Relaxed structures from a DFT study of interstitial H near the interface of amorphous Hf0.5Zr0.5O2 on amorphous SiO2

They can include metastable forms and reference structures, such as a clean host or a free molecule. Learned potentials proposed many of the starting structures, and made any amorphous part.

A periodic cell (HHf40O300Si70Zr40, charge +1), relaxed in HSE06:
451
Lattice="11 11 0 -11 11 0 0 0 24.4819" pbc="T T T"
Hf -2.984 7.368 0.141
O -3.963 14.71 0.061
O 7.06 14.708 0.084
Hf -2.984 18.375 0.14
Si -3.007 13.398 0.19
Si 8.008 13.389 0.198
Zr -7.7 10.769 0.268
Zr 3.279 10.771 0.275
O 0.741 8.702 0.461
O 0.774 19.702 0.495
O 1.186 3.294 0.57
O 1.18 14.302 0.578
Hf -6.686 7.596 0.938
Hf 4.307 7.605 0.933
O -3.962 12.283 0.948
O 7.046 12.276 0.949
O -1.686 2.817 1.097
O -1.702 13.829 1.091
Zr -0.389 4.674 1.167
O -4.772 8.011 1.22
O 6.222 8.007 1.223
Zr -0.401 15.679 1.163
Hf -0.217 10.303 1.27
O -9.412 11.261 1.318
O 1.569 11.264 1.317
Hf -0.203 21.309 1.29
O -1.966 8.752 1.391
O -1.965 19.747 1.399
O -2.303 5.88 1.508
Zr -3.717 10.124 1.49
Zr 7.284 10.12 1.501
O -2.312 16.882 1.516
O -7.561 9.286 1.917
O 3.408 9.279 1.928
O -7.023 11.898 1.909
O 3.963 11.891 1.917
O -1.925 11.175 1.993
O 9.076 11.167 2
Zr -8.779 13.127 2.093
Zr 2.214 13.13 2.103
O 0.638 5.914 2.329
O 0.631 16.914 2.329
O 3.422 6.712 2.513
O -6.793 14.379 2.537
O 4.206 14.37 2.53
O 3.416 17.709 2.514
Hf -5.33 12.964 2.744
Hf 5.669 12.956 2.736
O 0.223 1.585 3.013
O 0.216 9.102 2.956
O -5.146 10.828 2.952
O 5.849 10.82 2.951
O 0.222 12.607 3.026
O -3.613 14.027 3.001
O 7.389 14.017 2.997
O 0.215 20.103 2.973
Hf -1.727 1.923 3.116
Hf -1.729 12.93 3.113
O -1.188 4.165 3.239
Hf -3.122 4.987 3.201
O -1.189 15.165 3.241
Hf -3.12 15.995 3.215
Hf 1.662 7.651 3.303
O -3.449 9.157 3.303
O 7.551 9.153 3.316
Hf 1.652 18.64 3.302
O 1.651 3.57 3.448
Zr -1.654 8.285 3.421
Zr -1.655 19.284 3.431
Zr -7.284 10.481 3.544
O 1.668 14.581 3.455
O -5.053 5.497 3.634
Zr 3.711 10.48 3.551
Zr 3.964 5.052 3.693
Zr 3.953 16.039 3.691
O -5.048 16.505 3.651
O -8.443 12.043 3.963
O 2.552 12.042 3.973
O -2.67 6.669 4.327
O -2.666 17.667 4.347
Zr 0.375 5.025 4.376
O -2.785 11.622 4.378
O 8.218 11.616 4.384
Zr 0.373 16.02 4.382
O -0.07 7.14 4.473
O -8.257 8.787 4.542
O -0.072 18.131 4.478
O 2.737 8.792 4.554
O 2.193 6.018 4.664
O -5.64 12.72 4.686
O 5.36 12.709 4.676
O 2.19 17.016 4.667
Zr -4.298 10.126 4.867
Zr 6.698 10.128 4.878
Hf 1.129 2.034 5.007
Hf 1.129 13.035 5.024
O -1.002 2.384 5.217
O -6.293 10.179 5.241
O 4.702 10.183 5.25
O -1.005 13.39 5.23
O -1.735 9.091 5.329
O -1.722 20.083 5.341
O 3.9 3.923 5.392
O -3.381 4.436 5.424
O 3.893 14.911 5.388
O -4.834 8.196 5.485
O 6.17 8.2 5.504
O -3.383 15.433 5.451
O 4.486 6.329 5.644
O 4.488 17.318 5.633
Zr -4.463 6.248 5.673
O -10.704 11.216 5.679
O 0.296 11.216 5.686
Zr -4.465 17.25 5.695
O 1.272 3.912 5.871
O 1.27 14.911 5.877
O -0.835 5.33 6.07
Zr -1.778 11.407 6.107
Zr 9.218 11.404 6.117
O -0.834 16.324 6.084
Hf -6.858 8.383 6.182
Hf 4.143 8.397 6.205
Zr -1.175 7.338 6.285
Zr -1.173 18.331 6.298
Hf -6.531 13.236 6.404
Hf 4.468 13.218 6.397
Zr -1.974 3.669 6.59
Hf 2.763 5.192 6.641
O -8.55 12.668 6.647
Zr -1.971 14.67 6.615
Hf 2.766 16.181 6.646
O -3.685 10.689 6.723
O 7.322 10.688 6.727
O 2.443 12.66 6.664
O -2.963 6.76 7.103
O -2.957 17.749 7.12
O 0.469 8.082 7.196
Zr 0.881 10.13 7.218
O -2.61 12.862 7.214
O 8.395 12.866 7.22
O 0.484 19.067 7.196
Zr 0.881 21.114 7.195
O -8.177 9.722 7.362
O 2.813 9.723 7.393
O 3.166 7.038 7.53
O 3.174 18.034 7.529
O -6.109 11.581 7.588
O 4.896 11.577 7.594
O -5.071 13.893 7.702
O 5.93 13.902 7.657
O 9.868 10.348 7.787
O -1.146 10.368 7.789
O 3.443 3.711 7.999
O -5.902 8.75 7.952
O 5.098 8.756 7.965
O 3.448 14.71 8.001
O 0.038 3.048 8.107
O 1.253 5.54 8.081
O 0.054 14.045 8.134
O 1.263 16.525 8.085
O -5.192 5.773 8.213
O -5.185 16.768 8.212
Zr -4.212 11.978 8.274
Zr 6.78 11.992 8.29
Zr 1.828 2.268 8.53
O -2.177 4.285 8.514
Zr 1.867 13.258 8.57
O -2.19 15.244 8.569
O -10.021 11.431 8.704
O 0.965 11.439 8.736
Hf 1.666 7.445 8.856
Hf 1.671 18.423 8.86
Hf -3.216 6.034 9.011
Hf -6.964 10.323 8.97
Hf 4.035 10.35 9.019
Hf -3.207 17.039 9.03
Zr -0.17 4.66 9.294
O -1.224 6.52 9.345
Hf -5.889 15.043 9.331
Hf 5.125 15.014 9.324
Zr -0.152 15.64 9.317
O -1.203 17.51 9.318
Hf -6.098 7.369 9.401
Hf 4.905 7.38 9.408
O -4.914 10.442 9.638
O -7.654 12.283 9.589
O 3.365 12.287 9.592
O -7.807 8.518 9.711
O 3.183 8.51 9.72
O 0.413 8.948 9.681
O 6.08 10.459 9.663
O -2.583 12.141 9.713
O 8.44 12.114 9.716
O 0.433 19.924 9.693
Zr -0.852 10.803 9.779
Zr 10.15 10.782 9.775
O -4.067 7.618 9.872
O 6.936 7.611 9.869
O 3.819 5.788 10.028
O 3.801 16.8 10.03
O 5.979 13.214 10.13
O -5.058 13.205 10.204
O -4.088 4.614 10.258
O -4.105 15.611 10.27
O 1.412 3.58 10.36
O 1.417 14.568 10.402
O 1.091 6.3 10.561
Hf -2.994 13.919 10.643
O 1.094 17.271 10.553
O 9.081 9.282 10.737
Hf 7.977 13.884 10.668
O -1.942 9.316 10.754
O -1.16 3.697 10.952
Zr -0.588 7.69 10.998
Zr -3.951 9.363 11.043
O -1.148 14.693 10.993
Zr -0.584 18.658 10.994
O -0.092 0.941 11.123
Zr 7.067 9.374 11.062
O -7.016 14.641 11.113
O 4.009 14.647 11.101
O -0.157 11.949 11.164
O -5.882 8.326 11.379
O 5.114 8.329 11.359
O -7.051 10.6 11.373
O 3.896 10.585 11.357
Hf -6.81 12.665 11.358
Hf 2.594 5.096 11.535
Hf 4.203 12.67 11.482
Hf 2.615 16.086 11.529
Hf 0.294 2.652 11.93
O -2.064 17.609 11.941
O -2.036 6.672 12.012
Hf 0.312 13.639 11.992
O -3.794 10.948 12.229
Si -6.814 9.299 12.299
Si 4.186 9.299 12.288
O 7.346 10.88 12.261
O -8.585 12.873 12.414
O 2.387 12.892 12.454
O 7.868 13.414 12.531
O -3.15 13.458 12.54
O 0.372 7.895 12.676
O 0.371 18.74 12.688
O 1.029 4.372 13.032
O 5.444 12.56 12.99
O 3.484 5.88 13.13
O -3.734 8.242 13.094
O 7.259 8.178 13.053
O -8.094 8.705 13.076
O 2.947 8.684 13.123
Si 7.003 12.18 13.147
O 0.979 15.346 13.129
O 3.484 16.919 13.105
Si -3.906 12.205 13.186
O -5.556 12.636 13.188
Si -2.598 7.092 13.439
Si -2.632 18 13.375
O -5.806 9.74 13.529
O 5.225 9.72 13.492
O 0.331 1.956 13.816
Si -9.173 12.4 13.88
Si 1.852 12.409 13.945
O 0.326 12.887 13.861
O -9.169 10.824 14.006
H -5.955 12.879 14.036
O 1.972 10.837 14.08
Si 0.073 7.62 14.227
Si 6.177 8.646 14.221
O -3.322 16.792 14.19
Si 0.04 18.533 14.244
O -1.354 4.184 14.329
O -3.273 5.904 14.289
Si -4.834 8.682 14.258
O -1.526 7.835 14.407
Si -8.763 9.346 14.423
O -1.566 18.72 14.365
Si 0.241 4.575 14.485
Si 4.329 6.032 14.488
O -5.641 7.328 14.534
O 5.376 7.286 14.492
Si 2.325 9.343 14.482
O -1.372 15.151 14.525
Si 4.322 17.058 14.47
Si 0.232 15.536 14.602
O 0.431 6.149 14.741
O -3.495 11.904 14.702
O 7.428 11.903 14.678
O -5.958 15.583 14.739
O 5.084 15.64 14.682
O 0.414 17.111 14.87
O 0.995 8.643 15.05
O -8.156 13.031 14.955
O 2.8 13.107 15.026
O 0.929 19.626 15.014
Si -2.577 4.78 15.232
Si -2.652 15.802 15.291
O -3.933 9.396 15.402
O 7.06 9.356 15.37
O -7.677 9.371 15.608
O 3.395 9.32 15.69
O -3.76 3.83 15.822
Si 7.626 10.831 15.844
O 3.464 17.291 15.842
O 0.715 3.875 15.859
O 3.536 6.313 15.89
Si -3.246 10.82 15.871
O -3.811 14.809 15.886
O 0.724 14.834 15.971
Si 5.627 14.933 16.038
Si -5.424 14.889 16.111
O -1.685 10.872 16.313
O -6.078 13.403 16.32
O 4.992 13.472 16.326
O 9.158 10.902 16.383
O -1.831 5.424 16.509
Si -7.643 12.961 16.489
Si 3.463 12.989 16.49
O -2.089 16.659 16.536
O 0.257 1.458 16.916
O 0.409 12.374 16.982
Si -7.627 9.94 17.112
O 6.733 11.224 17.123
O -7.96 11.51 17.086
O 3.271 11.513 17.078
Si 0.856 2.963 17.178
Si 3.39 9.926 17.185
O -4.005 11.259 17.213
Si 4.296 6.21 17.327
Si 0.968 13.898 17.258
O 5.079 15.83 17.291
Si 4.163 17.175 17.306
O 2.464 2.933 17.417
O -5.993 15.738 17.373
O 5.567 7.195 17.502
O 2.571 13.907 17.483
O -5.79 7.364 17.635
O -6.137 9.895 17.619
Si -0.909 11.606 17.551
Si 9.98 11.672 17.553
O 4.777 9.65 17.907
Si -2.113 5.714 18.064
O -8.54 9.039 18.076
O 2.331 9.143 18.118
Si -2.035 16.738 18.14
O -3.473 6.505 18.193
Si 6.166 10.308 18.303
Si -4.788 10.354 18.279
O -1.765 12.753 18.333
O 9.123 12.819 18.339
O 3.034 17.405 18.444
O 0.125 3.491 18.531
O 3.24 6.61 18.475
O -0.911 6.594 18.643
O 7.09 9.023 18.638
O 0.255 14.384 18.633
O -0.697 17.503 18.604
Si -4.593 7.484 18.712
O -4.01 8.993 18.68
O -0.592 10.51 18.7
O 10.392 10.612 18.705
Si 6.517 7.513 18.774
O -2.192 15.268 18.76
O -3.249 17.536 18.761
O -2.319 4.345 18.881
Si 2.633 18.83 19.146
Si -1.335 3.113 19.161
Si 2.587 7.932 19.176
Si -1.245 14.05 19.164
O -5.037 11.232 19.59
O 5.99 11.22 19.601
O 1.195 7.502 19.783
O 1.251 18.625 19.887
Si -0.35 7.217 20.008
Si -0.288 18.227 19.985
O -5.039 7.06 20.214
O 5.789 7.234 20.185
Si -1.089 10.202 20.214
Si 9.914 10.205 20.202
O -7.287 8.312 20.267
O -1.098 19.598 20.294
O 3.519 8.442 20.413
O -1.085 8.605 20.404
O -2.577 10.753 20.5
O 8.437 10.751 20.548
O -1.339 2.869 20.776
Si -3.985 11.484 20.775
Si 7.025 11.481 20.795
O -1.339 13.856 20.781
O -3.8 13.068 20.905
O 7.206 13.067 20.921
O -0.55 6.159 21.222
Si -6.238 7.512 21.209
Si 4.638 7.609 21.243
O -0.529 17.188 21.212
O -0.086 10.944 21.251
O -0.067 21.893 21.264
Si -2.648 2.843 21.744
Si -2.656 13.843 21.733
O 3.901 6.298 21.836
O 3.958 17.258 21.832
O -3.207 4.309 22.107
O -4.66 10.937 22.121
O 6.331 10.945 22.138
O -3.213 15.312 22.087
O -5.593 8.479 22.359
O 5.35 8.507 22.409
O 1.014 1.87 22.71
O 1.029 7.531 22.664
Si -10.552 11.334 22.72
Si 0.436 11.355 22.714
O 1.007 12.887 22.715
O 1.038 18.521 22.697
Si -0.343 6.609 22.767
O -5.807 15.246 22.777
O 5.202 15.207 22.816
Si -0.346 17.618 22.765
O 2.596 4.118 22.913
O 2.599 15.118 22.919
Si 3.869 5.158 23
O 1.727 10.297 23.039
Si 3.886 16.136 23.012
Si -4.882 9.721 23.121
Si 6.099 9.739 23.147
O -9.255 10.286 23.054
O -2.466 13.066 23.163
O 8.55 13.064 23.17
Si -4.313 15.636 23.24
Si -4.306 4.623 23.262
O -1.585 7.467 23.27
O -1.583 18.485 23.266
Si 1.96 2.817 23.646
Si 1.588 8.692 23.601
O -4.202 17.166 23.646
Si 1.606 19.682 23.624
O -4.213 6.157 23.658
Si 1.956 13.823 23.655
O -0.205 5.389 23.834
O -0.231 16.389 23.827
O -3.516 9.344 23.91
O 7.471 9.348 23.92
O -0.565 11.043 23.91
O 10.45 11.028 23.921
O -7.817 8.611 23.994
O 3.159 8.624 23.998
O -7.93 12.817 24.283
O 3.06 12.819 24.293
O 3.933 5.93 24.411
O -5.756 10.282 24.382
O 5.233 10.295 24.415
O 3.937 16.921 24.416

A periodic cell (HHf40O300Si70Zr40, net moment 1 μB), relaxed in HSE06:
451
Lattice="11 11 0 -11 11 0 0 0 24.4819" pbc="T T T"
O -3.956 14.713 0.085
O 7.041 14.71 0.068
Hf -2.977 18.361 0.142
Hf -2.98 7.379 0.16
Zr 3.345 10.786 0.245
Si -3.018 13.386 0.201
Si 8.004 13.404 0.199
Zr -7.733 10.769 0.27
O 0.743 19.688 0.442
O 1.184 3.304 0.576
O 0.777 8.789 0.563
O 1.205 14.284 0.563
Hf -6.695 7.61 0.921
Hf 4.321 7.604 0.941
O -3.994 12.278 0.94
O 7.051 12.289 0.954
O -1.693 2.835 1.101
O -1.706 13.81 1.091
Zr -0.394 4.683 1.177
O -4.783 8.005 1.227
O 6.242 8.009 1.219
Zr -0.393 15.649 1.16
O -9.447 11.265 1.304
O 1.678 11.27 1.315
Hf -0.222 21.282 1.251
O -1.985 8.746 1.418
Hf -0.166 10.439 1.406
O -1.96 19.748 1.387
O -2.303 5.887 1.539
Zr -3.736 10.108 1.503
Zr 7.289 10.122 1.488
O -2.299 16.87 1.501
O -7.608 9.274 1.917
O 3.493 9.304 1.914
O -7.051 11.883 1.912
O 4.017 11.923 1.898
O -1.99 11.166 2.005
O 9.088 11.174 1.988
Zr -8.789 13.131 2.105
Zr 2.244 13.124 2.083
O 0.641 5.923 2.329
O 0.642 16.881 2.318
O 3.415 6.721 2.51
O -6.801 14.366 2.523
O 3.433 17.709 2.503
O 4.194 14.398 2.559
Hf -5.345 12.947 2.733
Hf 5.679 12.979 2.744
O 0.165 12.406 2.912
O 0.223 20.084 2.94
O 0.233 1.624 3.032
O 0.206 9.138 3.012
O -5.171 10.809 2.952
O 5.878 10.837 2.953
O -3.631 14.011 2.988
O 7.401 14.037 3.013
Hf -1.72 1.927 3.117
Hf -1.752 12.91 3.121
Hf -3.094 5.003 3.25
O -1.204 15.142 3.228
Hf -3.131 15.979 3.194
O -1.17 4.166 3.252
Hf 1.649 7.661 3.305
O -3.471 9.143 3.329
O 7.562 9.155 3.299
Hf 1.659 18.626 3.293
Zr -1.665 8.292 3.429
O 1.52 14.469 3.436
Zr -1.648 19.275 3.42
O 1.687 3.593 3.453
Zr -7.302 10.468 3.548
Zr 3.744 10.49 3.537
O -5.059 16.494 3.626
Zr 3.944 5.039 3.687
O -5.016 5.529 3.669
Zr 4.017 16.089 3.715
O 2.556 12.041 3.945
O -8.452 12.035 3.97
O -2.67 17.658 4.315
Zr 0.389 5.032 4.386
O -2.643 6.679 4.377
O -2.806 11.614 4.393
O 8.235 11.616 4.378
Zr 0.367 15.992 4.368
O -0.063 7.142 4.472
O -8.267 8.768 4.545
O 2.755 8.802 4.531
O -0.067 18.117 4.46
O 2.197 16.982 4.636
O 2.198 6.028 4.667
O -5.647 12.7 4.676
O 5.358 12.715 4.673
Zr -4.317 10.123 4.883
Zr 6.718 10.122 4.872
Hf 1.133 2.033 5.029
Hf 1.137 13.001 5.021
O -0.994 2.384 5.233
O -6.314 10.171 5.247
O 4.722 10.182 5.239
O -0.987 13.361 5.184
O -1.725 9.1 5.341
O -1.72 20.073 5.324
O 3.903 3.914 5.384
O 3.884 14.902 5.372
O -3.38 15.425 5.415
O -3.36 4.445 5.46
O -4.839 8.188 5.512
O 6.178 8.193 5.482
O 4.495 6.321 5.634
O 4.488 17.305 5.638
Zr -4.453 6.248 5.747
O -10.697 11.211 5.691
O 0.302 11.19 5.678
Zr -4.462 17.243 5.669
O 1.279 3.915 5.873
O 1.273 14.894 5.861
O -0.818 5.335 6.085
Zr -1.775 11.365 6.109
Zr 9.226 11.409 6.12
O -0.837 16.309 6.054
Hf -6.865 8.383 6.204
Hf 4.154 8.392 6.195
Zr -1.165 7.341 6.292
Zr -1.167 18.318 6.278
Hf -6.53 13.218 6.399
Hf 4.466 13.221 6.397
Zr -1.943 3.668 6.621
Hf 2.776 5.183 6.65
O 2.443 12.651 6.647
Zr -1.972 14.646 6.579
Hf 2.757 16.168 6.636
O -3.68 10.665 6.732
O 7.33 10.689 6.718
O -8.55 12.664 6.661
O -2.938 6.775 7.134
O -2.957 17.753 7.093
O 0.494 8.064 7.197
Zr 0.902 10.108 7.208
O -2.594 12.841 7.202
O 8.396 12.868 7.22
O 0.474 19.058 7.188
Zr 0.877 21.106 7.217
O -8.185 9.717 7.384
O 2.84 9.729 7.367
O 3.168 7.038 7.515
O 3.155 18.026 7.509
O -6.102 11.57 7.588
O 4.907 11.575 7.583
O 5.931 13.904 7.649
O -5.058 13.891 7.654
O -1.126 10.332 7.786
O 9.858 10.352 7.787
O 3.458 3.702 7.995
O -5.904 8.743 7.959
O 5.112 8.742 7.955
O 3.447 14.701 7.984
O 0.055 3.043 8.117
O 1.277 5.516 8.091
O 0.055 14.024 8.105
O 1.252 16.522 8.073
O -5.161 5.773 8.178
O -5.189 16.762 8.207
Zr -4.215 11.978 8.282
Zr 6.784 11.997 8.289
O -2.168 15.272 8.487
Zr 1.863 2.247 8.572
O -2.176 4.26 8.551
Zr 1.862 13.243 8.567
O -10.033 11.429 8.72
O 0.981 11.415 8.72
Hf 1.682 7.417 8.867
Hf 1.673 18.423 8.86
Hf -3.197 6.037 9.038
Hf -6.964 10.342 9.012
Hf 4.048 10.345 9.007
Hf -3.209 17.026 9.001
Zr -0.15 4.635 9.317
O -1.196 6.503 9.334
Hf -5.869 15.006 9.317
Hf 5.13 15.016 9.313
Zr -0.165 15.629 9.285
O -1.218 17.496 9.344
Hf -6.087 7.372 9.409
Hf 4.915 7.37 9.406
O -7.635 12.278 9.588
O 3.376 12.284 9.576
O -7.808 8.501 9.712
O 3.196 8.511 9.705
O 0.436 8.915 9.694
O -4.92 10.446 9.656
O 6.094 10.452 9.652
O -2.564 12.097 9.706
O 8.444 12.124 9.711
O 0.429 19.924 9.668
Zr -0.845 10.769 9.774
Zr 10.145 10.793 9.78
O -4.061 7.608 9.875
O 6.944 7.593 9.877
O 3.8 5.797 10.022
O 3.818 16.787 10.007
O -5.024 13.2 10.129
O 5.985 13.215 10.117
O -4.068 15.586 10.232
O -4.1 4.619 10.263
O 1.419 3.557 10.394
O 1.415 14.561 10.364
O 1.097 6.264 10.56
O 1.101 17.281 10.558
O -1.919 9.273 10.739
O 9.076 9.282 10.726
Hf -3.017 13.86 10.667
Hf 7.994 13.898 10.659
O -1.16 14.677 10.943
O -1.143 3.687 10.975
Zr -0.579 7.654 11
Zr -0.582 18.669 10.994
O -0.11 0.933 11.145
Zr -3.931 9.371 11.063
Zr 7.068 9.368 11.063
O -0.112 11.932 11.127
O -6.985 14.642 11.095
O 4.008 14.641 11.084
O 3.909 10.589 11.337
O -5.883 8.323 11.362
O 5.119 8.334 11.361
O -7.102 10.579 11.353
Hf 2.614 5.077 11.524
Hf -6.795 12.665 11.478
Hf 4.211 12.67 11.472
Hf 2.611 16.072 11.52
Hf 0.292 13.636 11.946
Hf 0.299 2.629 11.986
O -2.051 6.612 11.966
O -2.019 17.653 12.03
H -5 16.696 12.218
Si -6.811 9.296 12.287
Si 4.183 9.308 12.277
O -3.657 10.885 12.254
O 7.343 10.883 12.255
O 2.386 12.889 12.427
O -8.608 12.895 12.452
O -3.138 13.414 12.536
O 7.881 13.415 12.522
O 0.381 7.764 12.687
O 0.377 18.891 12.673
O -5.561 12.557 12.994
O 5.453 12.57 12.983
O 1.015 15.358 13.045
O 0.976 4.343 13.114
O 3.455 5.914 13.113
O -3.73 8.191 13.062
O 7.261 8.217 13.095
O -8.049 8.683 13.124
O 2.915 8.712 13.078
Si -4.002 12.179 13.148
Si 7.012 12.187 13.14
O 3.481 16.878 13.112
Si -2.619 7.017 13.396
Si -2.595 18.084 13.448
O -5.773 9.724 13.49
O 5.207 9.739 13.491
O 0.307 12.922 13.82
O 0.324 1.88 13.853
Si -9.149 12.41 13.938
Si 1.826 12.424 13.909
O 1.902 10.849 14.049
O -9.018 10.838 14.08
O -3.314 5.822 14.222
Si 0.056 7.555 14.243
Si -4.827 8.646 14.222
Si 6.158 8.682 14.246
Si 0.073 18.618 14.224
O -1.364 15.175 14.345
O -3.27 16.908 14.316
O -1.55 7.747 14.376
Si 2.272 9.355 14.435
O -1.524 18.84 14.409
O -1.375 4.161 14.499
Si 4.306 6.063 14.469
O -5.632 7.287 14.474
O 5.34 7.333 14.53
Si -8.673 9.343 14.481
Si 0.233 15.57 14.497
Si 4.326 17.026 14.472
Si 0.227 4.547 14.583
O -3.568 11.895 14.677
O 7.445 11.912 14.673
O -5.933 15.643 14.691
O 5.043 15.588 14.725
O 0.421 17.148 14.745
O 0.421 6.122 14.852
O 0.95 8.644 15.012
O -8.211 13.114 15.025
O 2.761 13.127 14.997
O 0.998 19.641 15.046
Si -2.584 15.772 15.249
Si -2.651 4.793 15.292
O -3.954 9.355 15.382
O 7.042 9.397 15.399
O 3.356 9.339 15.626
O -7.605 9.323 15.693
O 3.45 6.294 15.844
Si 7.7 10.85 15.839
O -3.778 14.829 15.834
Si -3.391 10.83 15.854
O 7.188 14.807 15.879
O 0.692 14.882 15.883
O 3.526 17.32 15.869
O 0.714 3.846 15.955
Si -5.391 14.94 16.049
Si 5.568 14.874 16.088
O 9.262 10.903 16.307
O -6.031 13.482 16.343
O -1.868 10.894 16.422
O 4.898 13.421 16.384
O -2.05 5.618 16.545
Si -7.56 12.995 16.493
Si 3.341 12.985 16.494
O -1.839 16.406 16.53
O 0.227 12.463 16.937
O 0.368 1.391 16.971
O 3.015 11.51 17.039
Si 3.357 9.948 17.117
O -4.305 11.241 17.113
O -7.76 11.518 17.076
Si 0.939 2.909 17.244
Si -7.63 9.931 17.186
O 6.939 11.273 17.191
Si 0.841 13.963 17.197
Si 4.153 6.193 17.305
O -5.935 15.843 17.301
O 5.029 15.766 17.346
Si 4.297 17.22 17.3
O 2.541 2.909 17.483
O -5.452 7.234 17.477
Si 10.048 11.623 17.538
O 2.44 13.921 17.465
O 5.206 7.38 17.62
Si -1.044 11.68 17.581
O 4.813 9.906 17.711
O -6.252 9.672 17.93
Si -2.037 5.739 18.145
O -8.689 9.139 18.114
O 2.419 9.054 18.073
Si -2.128 16.717 18.077
O -3.482 17.52 18.195
Si -4.858 10.33 18.304
Si 6.196 10.375 18.284
O 9.206 12.769 18.343
O 3.029 6.43 18.447
O -1.911 12.83 18.354
O 0.098 14.497 18.545
O 3.242 17.611 18.455
O 0.226 3.406 18.616
O -0.706 6.506 18.629
O -3.925 9.049 18.629
O -0.922 17.599 18.645
O -3.257 6.566 18.71
Si -4.495 7.535 18.745
Si 6.399 7.507 18.701
O 6.986 9.014 18.67
O 10.383 10.523 18.681
O -0.623 10.639 18.75
O -2.217 4.288 18.805
O -2.341 15.358 18.912
Si 2.617 7.854 19.148
Si -1.264 3.062 19.17
Si -1.358 14.12 19.174
Si 2.584 18.924 19.164
O -5.027 11.24 19.605
O 5.983 11.258 19.598
O 1.199 18.48 19.779
O 1.244 7.639 19.904
Si -0.294 7.238 20.005
Si -0.349 18.216 20.006
O 5.946 7.084 20.203
O -5.209 7.242 20.162
Si -1.109 10.213 20.239
Si 9.916 10.21 20.203
O 3.698 8.335 20.269
O -1.112 8.604 20.313
O -7.485 8.438 20.401
O -1.068 19.613 20.4
O 8.434 10.757 20.517
O -2.593 10.749 20.57
O -1.328 2.861 20.789
Si -4 11.491 20.806
Si 7.029 11.496 20.784
O -1.355 13.865 20.788
O -3.816 13.076 20.929
O 7.213 13.078 20.927
O -0.513 6.203 21.238
Si 4.749 7.529 21.203
Si -6.358 7.61 21.224
O 10.931 10.954 21.229
O -0.555 17.155 21.218
O -0.115 10.891 21.329
Si -2.64 2.854 21.748
O 3.949 6.27 21.824
Si -2.665 13.844 21.751
O 3.914 17.294 21.818
O -3.197 4.322 22.103
O 6.351 10.939 22.126
O -4.701 10.954 22.146
O -3.213 15.314 22.113
O -5.648 8.504 22.394
O 5.4 8.487 22.359
O 1.005 1.886 22.715
Si -10.562 11.352 22.702
O 1.02 12.887 22.7
O 1.036 18.515 22.653
Si -0.346 6.636 22.791
O 1.025 7.553 22.761
Si 0.44 11.356 22.765
O -5.807 15.22 22.808
O 5.204 15.249 22.778
Si -0.338 17.593 22.764
O 2.594 4.122 22.916
O 2.604 15.128 22.899
Si 3.877 5.148 23.006
O -9.274 10.292 23.025
Si 3.879 16.162 22.988
Si -4.91 9.734 23.146
Si 6.141 9.715 23.118
O 1.741 10.309 23.074
O -2.476 13.057 23.172
O 8.554 13.076 23.174
Si -4.305 4.641 23.251
O -1.593 7.495 23.275
Si -4.316 15.63 23.264
O -1.575 18.453 23.273
Si 1.978 13.823 23.632
Si 1.59 19.683 23.583
Si 1.956 2.824 23.653
O -4.201 6.169 23.664
Si 1.587 8.723 23.683
O -4.22 17.165 23.656
O -0.235 5.4 23.844
O -0.201 16.369 23.826
O -3.537 9.347 23.916
O 7.508 9.331 23.897
O 10.431 11.026 23.889
O -7.841 8.622 23.981
O 3.177 8.634 24.012
O -0.518 11.101 24.007
O 3.103 12.826 24.247
O -7.938 12.816 24.283
O 3.929 5.935 24.407
O -5.78 10.274 24.418
O 5.289 10.277 24.395
O 3.934 16.937 24.397
